Relaxed structures from a DFT study of interstitial H at the coincidence interface of RuAl(110) with Ti-terminated TiN(111)

They can include metastable forms and reference structures, such as a clean host or a free molecule. Learned potentials proposed many of the starting structures, and made any amorphous part.

A periodic cell (Al78HN63Ru78Ti84), relaxed in r2SCAN with the first 68 atoms held:
304
Lattice="-2.9827 8.4365 0 -17.8964 -4.2182 0 0.049 0.2962 22.4024" pbc="T T T"
N -12.57 -0.913 18.349
N -15.535 -0.338 18.343
N -14.607 4.693 18.337
N -14.542 -3.151 18.364
N -17.485 -2.55 18.403
N -9.612 -1.518 18.416
N -18.515 0.248 18.357
N -7.617 0.705 18.439
N -10.617 1.309 18.4
N -13.598 1.882 18.378
N -16.556 2.457 18.387
N -19.497 3.048 18.406
N -8.658 3.514 18.415
N -11.647 4.104 18.364
N -3.623 5.074 18.389
N -6.622 5.694 18.447
N -4.571 7.875 18.431
N -4.587 0.071 18.464
N -2.596 2.283 18.455
N -5.631 2.909 18.454
N -9.627 6.313 18.472
Ti -12.896 -2.577 19.523
Ti -15.791 -1.997 19.533
Ti -11.995 2.434 19.497
Ti -0.883 2.808 19.515
Ti -14.958 3.036 19.514
Ti -12.997 5.222 19.54
Ti -4.922 6.165 19.546
Ti -7.98 -0.923 19.558
Ti -10.929 -0.317 19.562
Ti -13.887 0.222 19.587
Ti -2.849 0.608 19.623
Ti -16.855 0.752 19.596
Ti -5.904 1.201 19.615
Ti -8.972 1.828 19.593
Ti -3.946 3.429 19.582
Ti -17.883 3.623 19.553
Ti -7.011 4.033 19.61
Ti -10.038 4.619 19.611
Ti -1.94 5.539 19.564
Ti -7.95 6.827 19.589
Ti -2.895 8.449 19.572
Ru -15.34 4.634 21.64
Ru -18.453 4.808 21.649
Ru -12.335 0.42 21.672
Ru -9.36 0.365 21.673
Ru -15.378 0.53 21.69
Ru -18.414 0.641 21.697
Ru -0.652 0.641 21.748
Ru -12.19 4.625 21.726
Ru -3.452 4.836 21.716
Ru -6.486 0.363 21.788
Ru -9.165 4.659 21.817
Ru -6.302 4.822 21.774
Al -10.859 -1.746 21.929
Al -13.932 -1.593 21.899
Al -17.003 -1.483 21.92
Ru -3.638 0.549 21.852
Al -13.752 2.548 21.922
Al -10.732 2.527 21.921
Al -16.845 2.63 21.941
Al -7.798 2.546 21.99
Al -4.996 2.647 22.024
Al -2.088 2.718 21.974
Al -19.919 2.755 21.967
Al -10.791 6.669 22.092
Al -4.99 6.977 22.1
Al -7.888 6.814 22.215
Al -16.953 -3.955 1.532
Ru -15.447 -1.883 1.533
Ru -12.424 -1.939 1.525
Al -16.936 0.243 1.505
Al -13.91 0.184 1.489
Al -10.908 0.153 1.506
Ru -15.399 2.305 1.54
Al -16.918 4.432 1.487
Al -13.889 4.377 1.503
Al -2.031 4.481 1.542
Ru -9.43 -1.966 1.6
Ru -18.443 -1.844 1.586
Al -7.957 0.171 1.598
Al -2.045 0.266 1.622
Ru -12.385 2.268 1.554
Ru -9.415 2.275 1.598
Ru -6.462 2.308 1.644
Ru -18.426 2.359 1.56
Ru -3.51 2.352 1.632
Al -10.885 4.362 1.597
Al -4.967 4.45 1.622
Ru -3.508 6.597 1.638
Al -5.016 0.216 1.675
Al -7.902 4.402 1.662
Ru -9.44 6.49 1.733
Ru -6.46 6.563 1.738
Al -13.925 -1.911 3.643
Ru -18.419 0.218 3.644
Ru -15.423 0.202 3.604
Ru -12.421 0.188 3.61
Ru -18.404 4.432 3.632
Ru -15.415 4.411 3.616
Al -16.92 -1.897 3.678
Al -10.938 -1.922 3.679
Ru -9.443 0.186 3.668
Ru -6.476 0.197 3.742
Ru -0.508 0.225 3.691
Al -19.893 2.329 3.722
Al -16.917 2.315 3.659
Al -13.918 2.3 3.656
Al -10.926 2.298 3.702
Al -2.008 2.325 3.74
Ru -12.429 4.398 3.663
Ru -9.441 4.406 3.731
Ru -3.485 4.439 3.708
Ru -3.492 0.217 3.75
Al -7.953 2.306 3.758
Al -4.979 2.319 3.777
Ru -6.456 4.425 3.752
Al -10.955 6.516 3.774
Al -7.955 6.531 3.833
Al -4.963 6.544 3.807
Al -16.92 0.187 5.704
Al -13.93 0.2 5.673
Al -10.935 0.213 5.722
Al -16.906 4.411 5.732
Al -13.935 4.424 5.745
Ru -18.391 -1.929 5.819
Ru -15.409 -1.923 5.759
Ru -12.428 -1.904 5.762
Ru -9.462 -1.893 5.83
Al -7.965 0.215 5.82
Al -1.977 0.192 5.827
Ru -18.397 2.292 5.803
Ru -15.431 2.304 5.758
Ru -12.446 2.324 5.774
Ru -9.457 2.332 5.84
Al -19.875 4.407 5.772
Al -10.959 4.432 5.804
Al -4.965 4.415 5.849
Al -1.99 4.402 5.792
Al -4.98 0.206 5.863
Ru -6.472 2.32 5.889
Ru -3.479 2.299 5.877
Al -7.971 4.431 5.853
Ru -9.465 6.545 5.888
Ru -6.461 6.529 5.903
Ru -3.464 6.513 5.867
Al -13.885 -1.921 7.834
Ru -15.425 0.166 7.774
Ru -12.445 0.24 7.772
Al -13.985 2.327 7.846
Al -16.857 -1.971 7.892
Al -10.945 -1.878 7.902
Ru -18.374 0.137 7.877
Ru -0.458 0.14 7.926
Ru -9.479 0.263 7.891
Al -16.916 2.281 7.892
Al -11.002 2.372 7.904
Ru -18.373 4.379 7.879
Ru -15.422 4.423 7.865
Ru -12.475 4.454 7.904
Ru -6.481 0.239 7.983
Ru -3.447 0.181 7.965
Al -19.853 2.251 7.97
Al -4.966 2.302 8.018
Al -1.946 2.254 7.979
Al -8 2.36 7.998
Ru -6.482 4.426 7.966
Ru -3.46 4.375 7.952
Ru -9.502 4.469 7.958
Al -7.973 6.547 8.008
Al -4.95 6.489 8.005
Al -10.983 6.577 7.985
Al -13.945 0.208 9.697
Al -16.843 0.047 9.823
Al -11.042 0.357 9.809
Al -19.747 4.309 9.941
Al -1.917 4.28 9.948
Al -16.834 4.379 9.891
Al -14.031 4.479 9.919
Al -1.852 0.077 9.995
Al -4.896 0.203 9.983
Al -8.027 0.347 9.957
Al -4.997 4.401 9.973
Al -11.118 4.491 9.99
Al -8.071 4.463 9.985
Ru -15.209 -1.962 10.064
Ru -12.357 -1.774 10.121
Ru -15.53 2.204 10.144
Ru -12.671 2.362 10.093
Ru -18.204 -2.049 10.17
Ru -9.486 -1.77 10.232
Ru -18.381 2.193 10.198
Ru -9.654 2.404 10.179
Ru -3.425 6.389 10.217
Ru -6.465 6.501 10.223
Ru -9.502 6.56 10.181
Ru -3.381 2.231 10.267
Ru -6.498 2.383 10.267
H -6.328 -0.593 11.261
Ti -12.957 -2.581 12.299
Ti -16.006 -1.987 12.292
Ti -13.891 0.232 12.322
Ti -11.8 2.437 12.302
Ti -1.041 2.827 12.343
Ti -14.828 3.024 12.304
Ti -17.896 3.63 12.334
Ti -12.87 5.232 12.32
Ti -2 5.737 12.348
Ti -4.981 6.303 12.319
Ti -7.948 -1.053 12.374
Ti -10.876 -0.454 12.354
Ti -3.063 0.619 12.381
Ti -16.915 0.896 12.368
Ti -5.949 1.223 12.411
Ti -8.833 1.837 12.368
Ti -3.95 3.437 12.365
Ti -6.874 4.028 12.406
Ti -9.846 4.623 12.417
Ti -7.931 6.835 12.353
Ti -3.06 8.468 12.4
N -12.212 0.744 13.44
N -16.261 -3.661 13.46
N -11.242 -2.083 13.474
N -14.269 -1.448 13.451
N -17.266 -0.816 13.485
N -9.242 0.142 13.496
N -1.369 1.171 13.513
N -15.215 1.364 13.469
N -18.215 1.984 13.526
N -10.19 2.953 13.546
N -13.179 3.542 13.496
N -2.336 4.011 13.509
N -16.209 4.149 13.458
N -5.278 4.602 13.531
N -8.239 5.176 13.536
N -11.221 5.748 13.513
N -6.281 -0.458 13.586
N -4.304 1.775 13.558
N -7.231 2.369 13.582
N -3.322 6.81 13.558
N -6.302 7.396 13.573
Ti -14.588 -3.133 14.643
Ti -17.563 -2.518 14.688
Ti -9.577 -1.545 14.704
Ti -12.575 -0.928 14.673
Ti -15.573 -0.319 14.668
Ti -18.567 0.304 14.702
Ti -10.565 1.276 14.686
Ti -13.542 1.865 14.655
Ti -2.641 2.3 14.723
Ti -16.533 2.494 14.677
Ti -19.525 3.117 14.707
Ti -11.567 4.099 14.723
Ti -14.568 4.701 14.671
Ti -3.638 5.137 14.718
Ti -6.614 5.71 14.73
Ti -9.578 6.299 14.73
Ti -4.634 7.931 14.747
Ti -4.64 0.091 14.783
Ti -7.613 0.682 14.751
Ti -5.604 2.901 14.765
Ti -8.57 3.503 14.762
N -12.906 -2.604 15.907
N -15.883 -2.003 15.922
N -10.922 -0.389 15.934
N -13.902 0.208 15.909
N -16.88 0.808 15.927
N -11.911 2.415 15.932
N -14.894 3.015 15.915
N -17.874 3.627 15.932
N -12.911 5.235 15.937
N -7.935 -0.989 15.981
N -2.969 0.625 15.995
N -5.949 1.228 16.011
N -8.93 1.824 15.979
N -0.975 2.824 15.956
N -3.961 3.433 15.985
N -6.943 4.044 16.002
N -9.926 4.643 15.979
N -1.97 5.639 15.958
N -4.956 6.251 15.989
N -7.935 6.85 16.007
N -2.964 8.453 15.96
Ti -14.213 -1.465 17.144
Ti -13.267 3.558 17.149
Ti -11.241 -2.057 17.17
Ti -17.206 -0.875 17.168
Ti -6.282 -0.45 17.243
Ti -9.283 0.165 17.216
Ti -12.26 0.76 17.182
Ti -1.291 1.14 17.228
Ti -15.221 1.346 17.189
Ti -18.197 1.922 17.198
Ti -7.271 2.356 17.241
Ti -10.272 2.962 17.19
Ti -2.312 3.942 17.208
Ti -16.231 4.163 17.155
Ti -5.303 4.566 17.239
Ti -19.193 4.76 17.194
Ti -11.269 5.781 17.224
Ti -3.269 6.756 17.214
Ti -6.264 7.378 17.25
Ti -4.268 1.755 17.273
Ti -8.296 5.194 17.259

A periodic cell (Al78HN63Ru78Ti84), relaxed in r2SCAN with the first 68 atoms held:
304
Lattice="-2.9827 8.4365 0 -17.8964 -4.2182 0 0.049 0.2962 22.4024" pbc="T T T"
N -12.57 -0.913 18.349
N -15.535 -0.338 18.343
N -14.607 4.693 18.337
N -14.542 -3.151 18.364
N -17.485 -2.55 18.403
N -9.612 -1.518 18.416
N -18.515 0.248 18.357
N -7.617 0.705 18.439
N -10.617 1.309 18.4
N -13.598 1.882 18.378
N -16.556 2.457 18.387
N -19.497 3.048 18.406
N -8.658 3.514 18.415
N -11.647 4.104 18.364
N -3.623 5.074 18.389
N -6.622 5.694 18.447
N -4.571 7.875 18.431
N -4.587 0.071 18.464
N -2.596 2.283 18.455
N -5.631 2.909 18.454
N -9.627 6.313 18.472
Ti -12.896 -2.577 19.523
Ti -15.791 -1.997 19.533
Ti -11.995 2.434 19.497
Ti -0.883 2.808 19.515
Ti -14.958 3.036 19.514
Ti -12.997 5.222 19.54
Ti -4.922 6.165 19.546
Ti -7.98 -0.923 19.558
Ti -10.929 -0.317 19.562
Ti -13.887 0.222 19.587
Ti -2.849 0.608 19.623
Ti -16.855 0.752 19.596
Ti -5.904 1.201 19.615
Ti -8.972 1.828 19.593
Ti -3.946 3.429 19.582
Ti -17.883 3.623 19.553
Ti -7.011 4.033 19.61
Ti -10.038 4.619 19.611
Ti -1.94 5.539 19.564
Ti -7.95 6.827 19.589
Ti -2.895 8.449 19.572
Ru -15.34 4.634 21.64
Ru -18.453 4.808 21.649
Ru -12.335 0.42 21.672
Ru -9.36 0.365 21.673
Ru -15.378 0.53 21.69
Ru -18.414 0.641 21.697
Ru -0.652 0.641 21.748
Ru -12.19 4.625 21.726
Ru -3.452 4.836 21.716
Ru -6.486 0.363 21.788
Ru -9.165 4.659 21.817
Ru -6.302 4.822 21.774
Al -10.859 -1.746 21.929
Al -13.932 -1.593 21.899
Al -17.003 -1.483 21.92
Ru -3.638 0.549 21.852
Al -13.752 2.548 21.922
Al -10.732 2.527 21.921
Al -16.845 2.63 21.941
Al -7.798 2.546 21.99
Al -4.996 2.647 22.024
Al -2.088 2.718 21.974
Al -19.919 2.755 21.967
Al -10.791 6.669 22.092
Al -4.99 6.977 22.1
Al -7.888 6.814 22.215
Al -16.952 -3.958 1.533
Ru -15.446 -1.886 1.533
Ru -12.423 -1.942 1.525
Al -10.907 0.15 1.506
Al -16.934 0.24 1.505
Al -13.908 0.181 1.49
Ru -15.397 2.301 1.54
Al -16.916 4.429 1.487
Al -13.888 4.374 1.502
Al -2.03 4.479 1.542
Ru -9.428 -1.969 1.601
Ru -18.442 -1.847 1.586
Al -7.955 0.168 1.597
Al -2.044 0.263 1.623
Ru -12.384 2.265 1.554
Ru -9.413 2.272 1.598
Ru -6.461 2.305 1.643
Ru -3.509 2.349 1.632
Ru -18.424 2.355 1.561
Al -10.884 4.359 1.596
Al -4.966 4.447 1.62
Ru -3.507 6.594 1.638
Al -5.014 0.213 1.675
Al -7.9 4.399 1.661
Ru -9.439 6.487 1.733
Ru -6.459 6.56 1.738
Al -13.921 -1.918 3.644
Ru -18.416 0.212 3.644
Ru -15.42 0.195 3.604
Ru -12.418 0.182 3.61
Ru -18.4 4.426 3.632
Ru -15.41 4.405 3.617
Al -16.918 -1.903 3.678
Al -10.933 -1.928 3.679
Ru -9.437 0.182 3.667
Ru -6.473 0.192 3.742
Ru -0.508 0.219 3.692
Al -19.891 2.324 3.722
Al -16.913 2.309 3.66
Al -13.915 2.293 3.656
Al -10.922 2.293 3.702
Al -2.007 2.32 3.74
Ru -12.427 4.392 3.662
Ru -9.438 4.401 3.729
Ru -6.453 4.422 3.749
Ru -3.486 4.435 3.706
Ru -3.491 0.213 3.752
Al -7.949 2.302 3.758
Al -4.978 2.315 3.777
Al -10.951 6.51 3.776
Al -7.954 6.526 3.834
Al -4.963 6.54 3.808
Al -16.913 0.176 5.705
Al -13.929 0.187 5.674
Al -10.919 0.204 5.717
Al -16.898 4.4 5.733
Al -13.929 4.412 5.749
Ru -18.39 -1.938 5.818
Ru -15.406 -1.935 5.757
Ru -12.419 -1.916 5.763
Ru -9.454 -1.904 5.832
Al -7.958 0.207 5.82
Al -1.981 0.186 5.834
Ru -18.394 2.281 5.804
Ru -15.424 2.291 5.759
Ru -12.439 2.312 5.775
Ru -9.449 2.325 5.841
Al -19.873 4.397 5.771
Al -10.954 4.423 5.8
Al -7.964 4.425 5.849
Al -4.967 4.411 5.849
Al -1.994 4.395 5.783
Al -4.976 0.2 5.865
Ru -6.468 2.314 5.89
Ru -3.48 2.293 5.878
Ru -9.461 6.536 5.895
Ru -6.46 6.524 5.905
Ru -3.464 6.508 5.866
Al -13.877 -1.943 7.827
Ru -15.42 0.148 7.787
Ru -12.424 0.221 7.756
Al -13.97 2.309 7.845
Al -16.854 -1.987 7.889
Al -10.934 -1.899 7.902
Ru -18.385 0.122 7.862
Ru -0.457 0.13 7.925
Ru -9.461 0.249 7.894
Al -16.913 2.261 7.891
Al -10.989 2.357 7.904
Ru -18.37 4.363 7.876
Ru -15.416 4.394 7.876
Ru -12.459 4.441 7.905
Ru -3.46 4.368 7.949
Ru -6.474 0.229 7.982
Ru -3.455 0.173 7.979
Al -19.851 2.241 7.969
Al -1.951 2.239 7.979
Al -7.991 2.349 8.003
Al -4.967 2.296 8.023
Ru -6.485 4.423 7.967
Ru -9.495 4.455 7.952
Al -7.975 6.542 8.02
Al -4.949 6.484 8.005
Al -10.969 6.568 7.998
Al -13.892 0.172 9.67
Al -16.886 0.022 9.799
Al -11.021 0.331 9.8
Al -19.743 4.295 9.94
Al -1.92 4.271 9.945
Al -16.83 4.358 9.893
Al -14.007 4.46 9.916
Al -1.853 0.068 9.995
Al -4.923 0.187 10.017
Al -7.992 0.338 9.977
Al -4.995 4.4 9.97
Al -11.098 4.491 9.989
Al -8.084 4.476 9.989
Ru -15.198 -1.987 10.062
Ru -12.346 -1.803 10.117
Ru -15.5 2.183 10.122
Ru -12.638 2.34 10.09
Ru -18.21 -2.069 10.169
Ru -9.479 -1.781 10.233
Ru -18.374 2.178 10.197
Ru -9.645 2.393 10.18
Ru -3.419 6.382 10.218
Ru -6.459 6.498 10.224
Ru -9.498 6.605 10.242
Ru -3.387 2.224 10.267
Ru -6.499 2.396 10.271
H -15.434 0.788 11.106
Ti -12.959 -2.575 12.302
Ti -16.001 -1.975 12.292
Ti -13.905 0.243 12.32
Ti -11.799 2.44 12.305
Ti -1.043 2.831 12.343
Ti -14.83 3.05 12.327
Ti -17.901 3.637 12.337
Ti -12.873 5.238 12.321
Ti -2.003 5.739 12.346
Ti -4.983 6.303 12.318
Ti -7.95 6.833 12.328
Ti -7.925 -1.063 12.352
Ti -10.88 -0.441 12.357
Ti -3.061 0.617 12.379
Ti -16.932 0.896 12.383
Ti -5.953 1.198 12.392
Ti -8.836 1.836 12.371
Ti -3.952 3.432 12.361
Ti -6.877 4.021 12.402
Ti -9.844 4.626 12.414
Ti -3.062 8.472 12.399
N -12.213 0.75 13.445
N -16.264 -3.654 13.46
N -11.242 -2.074 13.476
N -14.271 -1.439 13.454
N -17.27 -0.813 13.489
N -9.241 0.14 13.494
N -1.37 1.174 13.512
N -15.216 1.381 13.491
N -18.223 1.991 13.532
N -10.19 2.956 13.548
N -13.181 3.548 13.497
N -2.341 4.011 13.508
N -16.213 4.158 13.461
N -5.281 4.599 13.526
N -8.239 5.174 13.535
N -11.221 5.75 13.514
N -6.284 -0.468 13.563
N -4.31 1.77 13.551
N -7.228 2.364 13.576
N -3.325 6.811 13.558
N -6.302 7.393 13.572
Ti -14.588 -3.13 14.643
Ti -17.565 -2.513 14.687
Ti -9.574 -1.539 14.7
Ti -12.573 -0.923 14.675
Ti -15.576 -0.312 14.674
Ti -18.574 0.307 14.706
Ti -7.613 0.678 14.741
Ti -10.563 1.28 14.691
Ti -13.538 1.869 14.662
Ti -2.644 2.298 14.722
Ti -16.54 2.502 14.68
Ti -19.528 3.119 14.708
Ti -11.569 4.097 14.722
Ti -14.569 4.711 14.679
Ti -3.642 5.135 14.715
Ti -6.616 5.71 14.726
Ti -9.577 6.298 14.732
Ti -4.633 7.934 14.748
Ti -4.642 0.086 14.769
Ti -5.606 2.895 14.76
Ti -8.572 3.501 14.764
N -12.908 -2.6 15.909
N -15.885 -1.999 15.923
N -10.922 -0.387 15.934
N -13.904 0.211 15.91
N -16.883 0.811 15.929
N -11.912 2.417 15.934
N -14.895 3.019 15.917
N -17.877 3.631 15.933
N -12.909 5.239 15.936
N -7.934 -0.988 15.979
N -2.972 0.625 15.993
N -5.948 1.225 16.007
N -8.927 1.822 15.977
N -0.978 2.825 15.956
N -3.964 3.432 15.983
N -6.943 4.043 15.999
N -9.926 4.643 15.98
N -1.973 5.641 15.959
N -4.958 6.25 15.988
N -7.935 6.85 16.005
N -2.966 8.455 15.96
Ti -14.213 -1.464 17.145
Ti -11.24 -2.056 17.171
Ti -17.207 -0.874 17.17
Ti -6.282 -0.45 17.24
Ti -9.281 0.165 17.214
Ti -12.261 0.761 17.183
Ti -1.291 1.141 17.228
Ti -15.222 1.347 17.19
Ti -18.198 1.923 17.199
Ti -7.271 2.356 17.24
Ti -10.273 2.963 17.189
Ti -13.266 3.56 17.152
Ti -2.314 3.941 17.208
Ti -16.231 4.165 17.158
Ti -5.304 4.565 17.238
Ti -19.194 4.761 17.194
Ti -11.268 5.781 17.223
Ti -3.27 6.755 17.214
Ti -6.266 7.378 17.246
Ti -4.268 1.754 17.272
Ti -8.296 5.194 17.259

A periodic cell (Al78HN63Ru78Ti84), relaxed in r2SCAN with the first 68 atoms held:
304
Lattice="-2.9827 8.4365 0 -17.8964 -4.2182 0 0.049 0.2962 22.4024" pbc="T T T"
N -12.57 -0.913 18.349
N -15.535 -0.338 18.343
N -14.607 4.693 18.337
N -14.542 -3.151 18.364
N -17.485 -2.55 18.403
N -9.612 -1.518 18.416
N -18.515 0.248 18.357
N -7.617 0.705 18.439
N -10.617 1.309 18.4
N -13.598 1.882 18.378
N -16.556 2.457 18.387
N -19.497 3.048 18.406
N -8.658 3.514 18.415
N -11.647 4.104 18.364
N -3.623 5.074 18.389
N -6.622 5.694 18.447
N -4.571 7.875 18.431
N -4.587 0.071 18.464
N -2.596 2.283 18.455
N -5.631 2.909 18.454
N -9.627 6.313 18.472
Ti -12.896 -2.577 19.523
Ti -15.791 -1.997 19.533
Ti -11.995 2.434 19.497
Ti -0.883 2.808 19.515
Ti -14.958 3.036 19.514
Ti -12.997 5.222 19.54
Ti -4.922 6.165 19.546
Ti -7.98 -0.923 19.558
Ti -10.929 -0.317 19.562
Ti -13.887 0.222 19.587
Ti -2.849 0.608 19.623
Ti -16.855 0.752 19.596
Ti -5.904 1.201 19.615
Ti -8.972 1.828 19.593
Ti -3.946 3.429 19.582
Ti -17.883 3.623 19.553
Ti -7.011 4.033 19.61
Ti -10.038 4.619 19.611
Ti -1.94 5.539 19.564
Ti -7.95 6.827 19.589
Ti -2.895 8.449 19.572
Ru -15.34 4.634 21.64
Ru -18.453 4.808 21.649
Ru -12.335 0.42 21.672
Ru -9.36 0.365 21.673
Ru -15.378 0.53 21.69
Ru -18.414 0.641 21.697
Ru -0.652 0.641 21.748
Ru -12.19 4.625 21.726
Ru -3.452 4.836 21.716
Ru -6.486 0.363 21.788
Ru -9.165 4.659 21.817
Ru -6.302 4.822 21.774
Al -10.859 -1.746 21.929
Al -13.932 -1.593 21.899
Al -17.003 -1.483 21.92
Ru -3.638 0.549 21.852
Al -13.752 2.548 21.922
Al -10.732 2.527 21.921
Al -16.845 2.63 21.941
Al -7.798 2.546 21.99
Al -4.996 2.647 22.024
Al -2.088 2.718 21.974
Al -19.919 2.755 21.967
Al -10.791 6.669 22.092
Al -4.99 6.977 22.1
Al -7.888 6.814 22.215
Al -16.953 -3.957 1.534
Ru -15.447 -1.885 1.534
Ru -12.425 -1.942 1.526
Al -16.935 0.241 1.505
Al -13.909 0.182 1.49
Al -10.908 0.15 1.506
Ru -15.399 2.302 1.541
Al -16.918 4.429 1.488
Al -13.89 4.375 1.503
Al -2.031 4.479 1.542
Ru -9.43 -1.969 1.601
Ru -18.443 -1.847 1.587
Al -7.958 0.169 1.599
Al -2.045 0.264 1.624
Ru -12.385 2.266 1.554
Ru -9.415 2.272 1.598
Ru -6.463 2.306 1.644
Ru -3.51 2.35 1.632
Ru -18.426 2.356 1.56
Al -10.885 4.36 1.597
Al -4.967 4.448 1.621
Ru -3.508 6.594 1.638
Al -5.017 0.214 1.675
Al -7.903 4.4 1.66
Ru -9.441 6.487 1.733
Ru -6.46 6.561 1.739
Al -13.924 -1.916 3.644
Ru -18.419 0.212 3.644
Ru -15.424 0.196 3.605
Ru -12.42 0.184 3.611
Ru -18.403 4.427 3.633
Ru -15.415 4.406 3.619
Al -16.92 -1.903 3.679
Al -10.937 -1.926 3.68
Ru -9.443 0.183 3.671
Ru -6.477 0.194 3.743
Ru -0.509 0.22 3.694
Al -19.893 2.324 3.721
Al -16.916 2.31 3.659
Al -13.918 2.295 3.657
Al -10.925 2.295 3.703
Al -2.01 2.32 3.741
Ru -12.43 4.394 3.663
Ru -9.442 4.403 3.731
Ru -6.459 4.422 3.747
Ru -3.486 4.435 3.708
Ru -3.495 0.213 3.751
Al -7.955 2.303 3.758
Al -4.981 2.316 3.776
Al -10.955 6.512 3.777
Al -7.959 6.527 3.834
Al -4.965 6.54 3.807
Al -16.923 0.177 5.707
Al -13.927 0.19 5.671
Al -10.932 0.207 5.727
Al -16.907 4.401 5.736
Al -13.932 4.415 5.748
Ru -18.393 -1.939 5.82
Ru -15.409 -1.933 5.761
Ru -12.425 -1.913 5.762
Ru -9.46 -1.9 5.834
Al -7.967 0.209 5.822
Al -1.986 0.186 5.833
Ru -18.397 2.28 5.801
Ru -15.429 2.294 5.76
Ru -12.444 2.316 5.776
Ru -9.457 2.326 5.843
Al -19.872 4.398 5.775
Al -10.961 4.425 5.802
Al -4.978 4.411 5.84
Al -1.986 4.393 5.792
Al -4.982 0.201 5.865
Ru -6.476 2.314 5.889
Ru -3.485 2.295 5.877
Al -7.971 4.426 5.85
Ru -9.468 6.537 5.895
Ru -6.467 6.526 5.903
Ru -3.467 6.506 5.865
Al -13.883 -1.939 7.832
Ru -15.419 0.149 7.771
Ru -12.444 0.228 7.772
Al -13.98 2.317 7.848
Al -16.856 -1.992 7.893
Al -10.942 -1.886 7.904
Ru -18.373 0.118 7.892
Ru -0.462 0.129 7.923
Ru -9.472 0.255 7.901
Al -16.91 2.263 7.892
Al -11.001 2.36 7.907
Ru -18.372 4.354 7.89
Ru -15.418 4.411 7.866
Ru -12.468 4.447 7.908
Ru -3.478 4.367 7.929
Ru -6.484 0.228 7.981
Ru -3.463 0.173 7.977
Al -19.857 2.236 7.963
Al -1.954 2.239 7.974
Al -4.978 2.293 8.021
Al -7.999 2.351 8.004
Ru -6.492 4.424 7.966
Ru -9.503 4.457 7.954
Al -7.981 6.543 8.019
Al -4.957 6.487 8.003
Al -10.978 6.571 7.999
Al -13.939 0.193 9.698
Al -16.807 0.013 9.822
Al -11.041 0.346 9.809
Al -19.753 4.296 9.944
Al -1.984 4.259 9.909
Al -16.823 4.356 9.894
Al -14.023 4.47 9.918
Al -1.859 0.071 9.992
Al -4.933 0.183 10.015
Al -7.998 0.34 9.979
Al -4.999 4.402 9.967
Al -11.107 4.494 9.992
Al -8.089 4.477 9.99
Ru -15.198 -1.993 10.066
Ru -12.357 -1.787 10.119
Ru -15.517 2.19 10.146
Ru -12.665 2.352 10.094
Ru -18.216 -2.062 10.17
Ru -9.488 -1.774 10.236
Ru -18.375 2.179 10.159
Ru -9.653 2.396 10.182
Ru -3.427 6.39 10.212
Ru -6.464 6.499 10.224
Ru -9.504 6.605 10.243
Ru -3.404 2.216 10.263
Ru -6.505 2.398 10.271
H -18.499 0.797 11.243
Ti -12.957 -2.577 12.3
Ti -16.006 -1.981 12.288
Ti -13.89 0.238 12.325
Ti -11.797 2.439 12.303
Ti -1.034 2.84 12.346
Ti -14.824 3.028 12.304
Ti -17.897 3.649 12.348
Ti -12.868 5.233 12.318
Ti -4.983 6.305 12.319
Ti -7.949 6.833 12.329
Ti -7.922 -1.063 12.353
Ti -10.873 -0.45 12.355
Ti -3.059 0.62 12.379
Ti -16.904 0.902 12.385
Ti -5.951 1.2 12.393
Ti -8.835 1.836 12.371
Ti -3.95 3.437 12.36
Ti -6.878 4.021 12.402
Ti -9.842 4.624 12.414
Ti -2.014 5.737 12.371
Ti -3.065 8.477 12.401
N -12.209 0.746 13.442
N -16.263 -3.653 13.462
N -11.239 -2.08 13.473
N -14.268 -1.442 13.452
N -17.263 -0.812 13.491
N -9.24 0.139 13.495
N -1.369 1.178 13.514
N -15.204 1.372 13.477
N -18.215 1.994 13.53
N -10.188 2.954 13.548
N -13.178 3.544 13.496
N -2.338 4.011 13.514
N -16.209 4.154 13.458
N -5.281 4.599 13.526
N -8.238 5.174 13.535
N -11.219 5.748 13.513
N -6.283 -0.467 13.563
N -4.308 1.773 13.551
N -7.227 2.364 13.577
N -3.33 6.815 13.562
N -6.303 7.396 13.571
Ti -14.588 -3.126 14.647
Ti -17.56 -2.515 14.688
Ti -9.573 -1.542 14.7
Ti -12.571 -0.927 14.673
Ti -15.569 -0.314 14.67
Ti -18.569 0.31 14.712
Ti -7.612 0.678 14.742
Ti -10.565 1.277 14.689
Ti -13.539 1.867 14.657
Ti -2.644 2.299 14.723
Ti -16.532 2.499 14.682
Ti -19.528 3.123 14.711
Ti -11.565 4.096 14.723
Ti -14.568 4.704 14.67
Ti -3.643 5.137 14.719
Ti -6.616 5.711 14.726
Ti -9.576 6.298 14.731
Ti -4.634 7.933 14.748
Ti -4.642 0.086 14.769
Ti -5.605 2.896 14.76
Ti -8.57 3.5 14.764
N -12.905 -2.602 15.908
N -15.884 -1.999 15.924
N -10.92 -0.389 15.933
N -13.901 0.21 15.91
N -16.88 0.811 15.929
N -11.91 2.416 15.934
N -14.893 3.017 15.916
N -17.875 3.629 15.932
N -12.908 5.237 15.935
N -7.933 -0.989 15.979
N -2.972 0.626 15.993
N -5.948 1.225 16.007
N -8.927 1.822 15.977
N -0.977 2.826 15.956
N -3.963 3.433 15.983
N -6.943 4.043 15.999
N -9.925 4.643 15.98
N -1.972 5.641 15.959
N -4.958 6.251 15.988
N -7.935 6.85 16.005
N -2.966 8.456 15.96
Ti -14.212 -1.464 17.145
Ti -13.266 3.559 17.149
Ti -11.24 -2.057 17.17
Ti -17.205 -0.875 17.169
Ti -6.282 -0.449 17.24
Ti -9.281 0.164 17.213
Ti -12.26 0.76 17.183
Ti -1.29 1.142 17.228
Ti -15.222 1.346 17.19
Ti -18.197 1.923 17.199
Ti -7.271 2.356 17.24
Ti -10.272 2.963 17.19
Ti -2.314 3.942 17.21
Ti -16.23 4.164 17.156
Ti -5.305 4.565 17.238
Ti -19.193 4.76 17.195
Ti -11.268 5.781 17.224
Ti -3.269 6.756 17.214
Ti -6.266 7.379 17.246
Ti -4.268 1.754 17.272
Ti -8.296 5.194 17.258
